Relaxed structures: amorphous Hf56Ti24Sr20 oxide

A learned potential made each cell by melting and quenching, and DFT then relaxed it at 0 K.

A cell of the glass, with its volume free (Hf20O65Sr7Ti9), relaxed in r2SCAN+rVV10:
101
Lattice="11.0945 0 0 0 11.0945 0 0 0 11.0945" pbc="T T T"
O 7.434 2.633 0.116
O 1.74 8.257 0.13
O 5.579 0.257 0.175
O 10.172 3.019 0.185
O 5.394 7.887 0.25
Sr 1.331 1.959 0.695
O 4.733 2.908 0.665
O 2.139 4.262 0.69
Hf 6.386 4.16 0.758
Hf 8.898 1.519 0.865
Hf 1.803 6.413 0.974
O 7.296 5.897 1.062
Sr 3.585 9.529 1.168
Ti 8.779 6.902 1.545
O 10.661 6.518 1.73
Hf 5.683 1.403 1.867
O 3.498 7.254 2.048
O 4.961 5.089 2.06
Hf 5.66 6.971 2.072
O 10.402 1.282 2.22
O 7.572 0.749 2.253
O 7.591 8.077 2.35
O 2.042 0.469 2.433
O 6.624 3.182 2.663
O 4.887 10.861 2.738
O 8.909 5.385 3.072
O 1.535 6.299 3.164
Ti 10.849 5.678 3.473
Hf 0.228 0.147 3.587
O 4.324 2.099 3.553
O 2.833 9.467 3.664
Ti 3.343 0.185 3.794
Hf 5.124 3.966 3.845
O 5.138 7.903 3.821
Sr 8.768 2.685 3.895
O 10.734 9.416 3.853
Hf 2.92 7.554 4.016
Sr 6.757 9.927 4.03
O 11.016 4.044 4.059
O 6.504 5.684 4.104
Ti 8.283 5.686 4.838
O 1.736 0.422 4.931
O 9.892 0.829 4.93
O 4.023 5.473 4.915
O 10.03 6.601 4.969
O 4.448 11.007 5.505
O 5.907 3.407 5.631
Hf 5.554 6.862 5.568
O 1.238 7.857 5.559
Hf 10.389 8.547 5.631
O 8.526 9.451 5.653
O 7.126 0.875 5.805
O 8.588 4.232 5.779
O 3.703 7.834 5.99
O 7.495 6.724 6.198
Ti 8.782 0.277 6.33
O 5.965 8.782 6.317
Hf 5.214 1.681 6.396
O 3.515 3.044 6.451
Sr 10.905 4.221 6.617
Ti 3.694 4.815 6.802
O 2.043 5.588 6.782
Hf 1.296 0.233 6.866
O 0.993 2.167 6.858
O 10.684 10.237 6.88
Ti 2.145 7.438 7.112
Hf 4.275 9.663 7.12
O 5.155 5.833 7.4
Hf 7.668 8.444 7.401
O 2.207 9.539 7.384
O 9.585 7.694 7.517
O 3.344 0.769 7.674
O 9.333 1.382 7.681
Sr 7.136 4.175 7.973
Hf 2.386 2.61 8.229
O 8.281 10.149 8.228
O 5.62 2.071 8.284
O 1.028 7.467 8.524
O 3.641 8.009 8.584
O 5.429 10.318 8.56
O 3.365 4.336 8.686
O 9.477 5.144 8.941
O 0.894 0.307 8.984
O 0.724 3.508 9.021
O 6.766 7.61 8.965
Hf 9.984 10.983 8.953
Hf 10.241 7.215 9.394
Hf 1.698 9.299 9.495
Hf 4.59 0.735 9.609
Hf 4.972 6.846 9.607
O 10.727 9.21 9.651
O 3.087 2.201 10.073
Ti 10.658 4.313 10.071
O 5.58 4.895 10.12
O 3.115 10.529 10.18
O 0.332 5.912 10.513
O 9.1 0.087 10.719
Ti 3.601 4.14 10.664
O 3.379 6.057 10.697
Sr 7.205 9.463 10.656
O 8.995 7.597 10.953

A cell of the glass, with its volume free (Hf20O63Sr7Ti8), relaxed in r2SCAN+rVV10:
98
Lattice="10.9926 0 0 0 10.9926 0 0 0 10.9926" pbc="T T T"
Sr 8.55 4.14 0.062
Hf 4.11 5.369 0.079
O 2.081 5.471 0.198
O 10.494 6.088 0.182
O 5.078 7.322 0.29
O 4.317 3.474 0.516
O 3.95 0.695 0.772
Hf 7.725 0.507 1.047
O 6.737 2.35 0.972
O 0.295 1.382 1.313
O 8.639 9.675 1.323
Hf 0.986 6.798 1.41
O 10.627 8.273 1.434
Hf 8.549 7.532 1.7
O 1.804 10.243 1.712
Hf 10.632 10.353 1.748
O 10.103 3.776 2.039
O 8.086 5.445 2.123
O 4.323 5.619 2.062
O 6.316 0.036 2.291
Hf 4.82 7.618 2.354
O 6.744 7.987 2.406
O 9.191 0.85 2.559
Sr 5.901 3.859 2.687
O 2.434 7.566 2.705
Hf 4.481 0.48 2.771
Ti 10.542 2.241 2.753
O 4.162 9.466 2.761
O 0.454 5.805 3.15
O 3.998 2.413 3.47
Hf 9.554 5.173 3.503
Hf 2.151 9.434 3.511
O 9.204 7.248 3.574
O 0.135 9.93 3.652
Sr 7.426 9.655 4.003
O 0.895 2.144 4.109
Sr 2.745 5.431 4.079
O 3.033 0.1 4.294
O 9.353 3.099 4.346
O 4.738 6.995 4.284
O 5.747 0.324 4.684
Hf 2.724 2.009 4.956
O 6.488 3.094 5.052
Sr 10.537 8.013 5.351
O 1.72 9.049 5.512
O 9.076 5.318 5.584
Ti 8.124 3.35 5.697
Sr 10.41 0.818 5.844
O 6.565 8.296 5.949
O 8.954 9.88 5.875
Ti 6.029 1.331 6.036
O 2.64 3.707 6.125
O 2.815 6.633 6.193
Hf 4.82 7.354 6.18
O 8.04 1.664 6.503
O 4.345 1.804 6.496
O 1.949 0.842 6.728
Ti 2.453 9.938 6.847
O 4.993 5.436 6.868
O 4.065 9.147 7.096
Hf 7.835 9.083 7.293
O 7.794 4.107 7.372
Ti 8.745 5.827 7.418
O 9.262 7.64 7.426
O 6.459 10.98 7.515
Hf 2.943 5.226 7.574
Hf 2.901 2.172 8.094
O 10.066 1.456 8.236
Hf 6.067 4.471 8.332
O 7.094 6.323 8.261
O 1.577 9.269 8.285
O 1.694 3.808 8.525
Hf 8.107 1.043 8.625
O 9.868 5.273 8.637
O 1.461 6.515 8.577
O 4.195 3.703 8.721
O 8.678 10.128 8.806
O 6.252 8.674 8.861
O 4.328 0.957 8.999
Ti 5.331 10.311 9.021
O 6.668 2.592 9.125
O 3.93 6.499 9.099
Ti 2.612 7.899 9.221
O 1.904 1.217 9.648
Sr 10.279 8.403 9.691
Hf 0.555 4.995 9.782
O 3.808 9.486 9.808
Ti 6.416 7.143 9.95
Hf 10.886 1.452 10.082
O 6.431 0.119 10.305
O 6.103 5.172 10.25
O 8.859 1.375 10.546
O 10.776 3.355 10.467
Hf 5.241 2.026 10.587
O 7.999 7.319 10.699
O 0.245 10.447 10.664
O 1.854 8.175 10.807
Hf 2.406 10.577 10.834

A cell of the glass, with its volume free (Hf20O65Sr7Ti9), relaxed in r2SCAN+rVV10:
101
Lattice="11.0068 0 0 0 11.0068 0 0 0 11.0068" pbc="T T T"
O 2.097 3.621 0.034
Sr 6.694 0.758 0.196
Hf 7.465 5.316 0.315
O 1.775 1.004 0.525
O 7.72 3.223 0.492
O 4.499 1.632 0.743
O 10.572 2.936 0.711
O 0.831 7.453 0.749
Ti 7.31 8.437 0.848
O 5.614 9.415 0.864
O 8.965 1.015 1.281
Ti 1.187 3.098 1.556
Hf 10.407 6.254 1.64
O 8.868 7.673 1.625
Ti 8.994 3.073 1.716
O 3.463 5.493 1.779
O 6.495 6.251 1.934
Hf 2.639 7.45 1.887
O 3.087 9.447 1.953
O 8.713 4.979 2.119
O 0.738 4.757 2.221
Hf 1.789 0.049 2.264
O 0.013 10.228 2.32
Ti 4.515 2.079 2.589
O 2.778 2.432 2.564
Ti 5.031 9.326 2.594
O 5.613 3.523 2.689
O 4.925 0.161 3.045
O 6.814 8.643 2.959
Hf 9.619 0.603 3.119
O 0.521 1.63 3.088
Hf 5.011 5.402 3.159
O 4.328 7.493 3.197
Hf 7.981 6.777 3.348
O 8.762 2.499 3.415
O 10.009 6.548 3.712
O 1.806 7.574 3.725
O 8.072 10.711 3.937
O 2.365 11.005 4.202
O 6.671 5.63 4.488
O 4.653 2.062 4.614
Sr 1.173 5.262 4.557
O 3.812 4.736 4.654
O 5.014 9.285 4.702
Sr 7.049 3.054 5.057
O 7.924 7.774 5.143
Hf 3.284 8.014 5.148
Hf 7.067 9.591 5.093
Hf 4.222 0.126 5.216
O 10.095 0.963 5.159
Hf 1.099 1.243 5.196
O 1.604 3.093 5.381
Hf 3.596 3.203 5.965
O 6.079 0.125 6.113
Sr 10.387 7.785 6.071
O 2.051 6.846 6.189
O 4.625 6.931 6.289
O 3.075 9.689 6.397
O 2.924 1.211 6.461
Hf 6.841 6.492 6.477
O 8.71 9.821 6.598
O 0.493 0.174 6.944
Ti 9.548 0.402 6.918
O 6.326 4.639 6.924
O 8.148 1.674 7.028
O 8.786 6.095 6.954
O 5.172 2.463 7.249
O 2.744 4.432 7.331
Ti 3.333 6.312 7.562
O 6.762 8.209 7.594
Ti 6.434 1.161 7.779
Hf 2.201 10.819 8.047
O 0.312 6.886 8.269
O 3.008 7.919 8.379
O 10.725 4.16 8.599
Hf 8.085 9.363 8.65
O 9.402 0.087 8.771
Hf 5.822 4.018 8.766
O 4.687 5.824 8.821
Hf 9.58 5.955 8.798
O 6.441 10.666 8.834
O 1.696 1.717 8.922
Hf 1.624 3.747 8.897
O 9.312 7.977 9.147
O 6.735 2.236 9.258
O 7.741 4.84 9.26
O 3.724 0.187 9.385
O 1.231 9.622 9.369
Sr 9.149 2.599 9.506
O 3.869 3.292 9.513
O 2.152 5.627 9.469
Sr 4.978 8.584 9.5
Hf 1.502 7.623 9.664
Ti 3.217 1.639 10.371
O 6.927 7.273 10.572
Hf 3.709 5.193 10.758
O 8.045 9.707 10.793
O 5.616 4.647 10.852
O 9.597 5.698 10.87
O 3.355 7.303 10.947
Sr 10.427 10.259 10.921

A cell of the glass, with its volume free (Hf20O63Sr7Ti8), relaxed in r2SCAN+rVV10:
98
Lattice="10.8977 0 0 0 10.8977 0 0 0 10.8977" pbc="T T T"
Ti 9.046 10.171 0.05
O 4.607 1.655 0.08
O 9.174 8.318 0.052
Hf 2.913 2.878 0.32
O 4.11 4.516 0.266
O 10.578 0.078 0.446
O 1.099 3.98 0.395
O 7.048 5.997 0.403
Ti 0.203 7.477 0.5
O 9.265 4.141 0.737
Hf 6.684 2.018 0.798
O 1.622 1.412 1.038
O 4.58 7.403 0.991
Hf 10.487 2.306 1.174
O 1.752 6.75 1.233
Hf 5.222 5.576 1.411
Sr 6.151 9.405 1.372
O 2.837 9.604 1.454
O 8.547 1.823 1.625
Hf 8.33 5.435 1.912
O 9.97 6.621 1.935
O 0.201 8.859 1.856
O 6.652 3.773 2.028
O 8.615 9.951 2.081
Hf 1.194 10.672 2.061
O 6.195 0.788 2.236
Hf 1.664 4.826 2.211
O 2.927 3.31 2.378
Hf 3.192 7.941 2.519
O 7.699 7.561 2.647
O 0.093 3.592 2.729
Ti 9.43 8.333 2.681
O 10.521 0.879 2.908
O 3.531 5.826 2.908
Hf 8.294 0.707 3.381
O 6.042 5.81 3.425
O 4.809 8.583 3.435
Sr 4.223 1.442 3.667
O 8.553 5.034 3.84
O 1.915 0.191 3.954
O 0.954 5.507 4.038
Hf 7.048 3.655 4.248
O 2.074 7.989 4.231
O 8.907 2.638 4.274
Hf 6.499 7.81 4.301
O 10.193 8.191 4.333
O 7.032 9.879 4.394
Ti 4.392 5.392 4.543
O 6.69 1.636 4.565
O 4.973 3.695 4.605
Hf 10.325 4.106 4.563
O 9.299 0.135 5.047
Hf 0.249 0.939 4.966
Ti 0.652 7.105 4.962
O 0.588 2.805 5.603
O 5.238 6.776 5.605
O 7.922 7.489 5.638
O 4.815 0.018 5.791
Ti 6.538 0.18 5.784
O 10.162 5.656 5.939
O 3.246 5.383 6.006
O 7.264 4.31 6.21
Sr 2.778 9.592 6.218
Sr 9.566 9.285 6.632
O 0.703 10.851 6.6
O 0.886 7.753 6.675
Hf 8.369 5.997 6.789
O 7.311 1.497 7.223
O 7.246 9.85 7.205
Sr 2.337 3.561 7.286
Hf 4.366 6.334 7.45
O 4.732 2.309 7.595
Hf 6.442 3.348 7.899
O 4.498 8.353 7.864
O 6.815 6.977 8.04
O 9.415 7.25 8.105
O 0.456 4.726 8.312
O 5.168 4.807 8.307
Ti 6.201 8.795 8.286
Hf 0.624 6.725 8.418
O 2.65 6.503 8.512
O 8.294 4.827 8.723
O 2.927 10.497 8.693
Ti 7.458 0.516 8.809
Hf 4.168 1.059 9.026
O 9.108 10.541 9.024
O 5.733 10.627 8.986
Sr 0.688 0.473 9.055
O 2.509 2.266 9.318
O 6.949 2.337 9.591
Hf 10.013 4.202 9.703
Hf 8.093 6.93 9.74
O 0.863 8.247 9.836
O 10.242 2.293 9.996
Sr 3.239 8.449 10.037
O 6.801 8.498 9.994
O 10.281 6.19 10.23
O 7.441 0.214 10.813

A cell of the glass, with its volume free (Hf20O65Sr7Ti9), relaxed in r2SCAN+rVV10:
101
Lattice="11.0312 0 0 0 11.0312 0 0 0 11.0312" pbc="T T T"
O 10.451 5.951 0.078
O 1.806 3.945 0.256
Hf 3.057 10.164 0.364
Sr 1.897 6.902 0.464
O 6.918 8.457 0.649
Hf 10.849 0.027 0.657
Hf 7.981 3.075 0.741
O 5.718 3.075 0.845
Ti 3.969 3.763 0.856
O 9.369 1.436 1.151
Hf 10.936 4.236 1.155
O 4.087 5.545 1.236
O 4.91 10.341 1.225
O 1.67 0.273 1.588
Sr 8.741 6.907 1.638
O 2.561 8.877 1.807
O 9.056 4.397 1.969
Ti 6.183 9.234 2.076
O 3.315 2.574 2.203
O 0.848 5.511 2.529
O 0.67 2.819 2.622
O 10.185 10.399 2.579
O 7.066 10.832 2.621
O 6.5 5.408 2.674
O 7.636 2.538 2.773
Hf 8.679 0.801 2.937
O 4.931 8.135 2.999
Sr 5.411 1.74 3.081
Hf 2.036 1.285 3.225
Hf 4.636 6.068 3.234
O 7.573 8.265 3.382
Ti 1.672 4.086 3.646
O 10.29 7.944 3.598
Ti 7.669 4.34 3.665
O 2.669 6.979 3.711
Hf 3.064 8.929 3.694
O 3.427 4.581 3.862
O 3.639 0.018 3.967
O 8.737 5.848 4.059
Ti 10.651 9.865 4.372
Hf 0.785 6.813 4.497
Ti 8.652 7.564 4.599
O 0.8 0.394 4.653
O 6.248 3.693 4.73
O 1.224 8.926 4.661
O 9.218 0.44 4.794
O 2.14 2.622 4.87
O 0.523 4.765 4.895
O 8.727 3.572 5.22
O 5.091 6.187 5.188
O 6.226 1.099 5.561
O 3.977 8.841 5.599
O 6.405 9.59 5.583
O 9.392 9.192 5.69
Hf 4.691 10.76 5.804
O 10.259 6.766 6.122
O 7.602 7.169 6.195
Hf 5.657 7.742 6.16
Hf 7.926 10.761 6.196
O 1.89 6.368 6.287
Hf 1.267 1.485 6.429
Hf 7.176 2.942 6.408
Sr 3.754 4.521 6.354
Hf 10.088 4.579 6.376
O 3.265 0.874 6.652
O 0.036 2.936 6.868
O 7.99 1.335 7.344
O 0.185 0.222 7.547
Hf 8.915 7.889 7.599
O 1.659 8.724 7.571
O 5.811 3.719 7.67
O 8.601 4.087 7.792
Ti 1.035 6.881 7.787
O 4.669 10.143 7.813
O 7.982 9.597 7.885
O 5.041 7.325 7.979
O 10.805 5.404 8.23
O 2.3 2.237 8.323
Ti 3.666 0.72 8.54
Hf 3.457 8.524 8.475
O 10.606 8.07 8.631
Sr 9.746 1.85 8.827
Hf 0.462 9.837 8.928
O 5.307 1.269 8.971
O 2.353 6.716 9.001
O 8.137 6.867 9.124
O 2.573 10.365 9.232
Hf 9.227 5.207 9.515
Hf 5.923 3.088 9.576
Sr 7.072 10.571 9.915
O 4.064 3.78 10.021
O 9.804 10.57 10.02
Ti 2.069 2.462 10.142
O 7.502 1.901 10.209
Sr 5.781 6.674 10.287
O 7.31 4.592 10.401
O 3.882 8.482 10.418
O 0.601 1.478 10.454
O 3.298 1.229 10.606
O 9.738 3.531 10.62
O 0.964 9.486 10.899

A cell of the glass, with its volume free (Hf20O64Sr8Ti8), relaxed in r2SCAN+rVV10:
100
Lattice="11.0869 0 0 0 11.0869 0 0 0 11.0869" pbc="T T T"
O 1.252 6.271 0.043
Hf 4.595 8.326 0.218
Hf 10.743 4.824 0.291
O 1.897 10.368 0.406
O 4.442 10.814 0.394
Sr 7.803 6.977 0.684
O 10.617 0.777 0.767
Hf 4.851 1.973 0.815
Hf 7.823 3.385 0.772
Hf 2.797 5.205 1.005
O 4.277 3.858 1.062
O 0.061 8.624 1.119
O 1.242 3.951 1.22
Sr 8.204 11.017 1.282
Ti 0.317 10.475 1.533
O 9.655 3.571 1.63
O 2.999 8.459 1.555
O 5.888 8.046 1.654
O 10.079 6.18 1.809
O 6.598 2.108 1.971
O 7.4 4.913 2.02
Hf 3.275 10.628 2.193
O 3.883 1.405 2.447
O 1.442 0.026 2.837
Sr 0.286 2.335 2.801
O 3.137 5.841 2.82
O 10.071 10.063 2.847
Hf 10.343 7.988 3.015
O 6.573 10.671 2.998
O 8.187 7.983 3.125
Sr 5.401 4.741 3.311
Hf 9.17 4.989 3.326
O 8.919 1.181 3.479
Hf 6.245 8.789 3.479
Hf 3.109 7.69 3.63
O 4.144 9.483 3.597
O 1.157 7.983 3.737
Hf 6.976 1.252 4.109
O 10.22 3.728 4.334
O 5.148 7.106 4.262
O 10.017 6.518 4.448
O 7.693 5.583 4.646
O 6.663 3.105 4.849
Hf 9.799 10.927 4.769
O 9.86 8.955 5.15
O 7.037 8.949 5.323
O 5.525 0.567 5.472
Hf 8.408 7.428 5.505
O 0.265 0.78 5.618
O 8.1 0.326 5.719
O 3.121 7.443 5.766
O 4.837 4.871 5.98
Ti 4.779 6.662 6.113
Sr 0.65 7.353 6.091
Hf 6.953 4.515 6.259
Sr 10.61 3.24 6.608
O 6.695 6.684 6.635
Hf 6.562 10.452 6.716
O 1.813 9.421 6.803
Sr 4.403 2.002 6.959
O 1.182 5.077 7.016
O 8.714 4.669 7.167
O 5.009 9.149 7.236
O 9.487 7.33 7.309
Hf 1.14 0.126 7.382
O 1.806 2.18 7.606
Ti 3.233 8.724 7.773
O 6.307 3.36 7.869
O 7.607 9.09 7.906
O 10.336 10.91 7.949
O 4.524 6.959 8.035
O 3.213 10.923 8.185
O 6.332 0.702 8.295
O 8.936 2.051 8.306
Ti 6.255 7.822 8.418
O 2.013 7.291 8.509
Ti 1.483 5.569 8.643
Hf 8.946 5.882 8.774
Hf 9.53 9.078 8.791
Ti 7.247 2.109 8.96
O 6.959 6.245 9.171
O 10.846 5.351 9.295
Ti 1.768 2.54 9.423
O 0.378 9.04 9.352
O 1.172 0.63 9.492
O 2.573 4.271 9.508
Sr 5.015 4.83 9.477
Hf 10.052 1.013 9.754
O 3.245 9.025 9.792
O 0.088 2.894 10.007
O 9.237 7.519 9.969
O 6.105 8.574 10.039
Ti 2.981 11.014 10.032
O 9.055 10.379 10.198
O 3.383 1.786 10.274
O 6.199 2.91 10.5
O 8.712 4.747 10.57
O 8.371 1.758 10.697
Hf 1.435 8.253 10.722
O 4.068 6.458 11.016
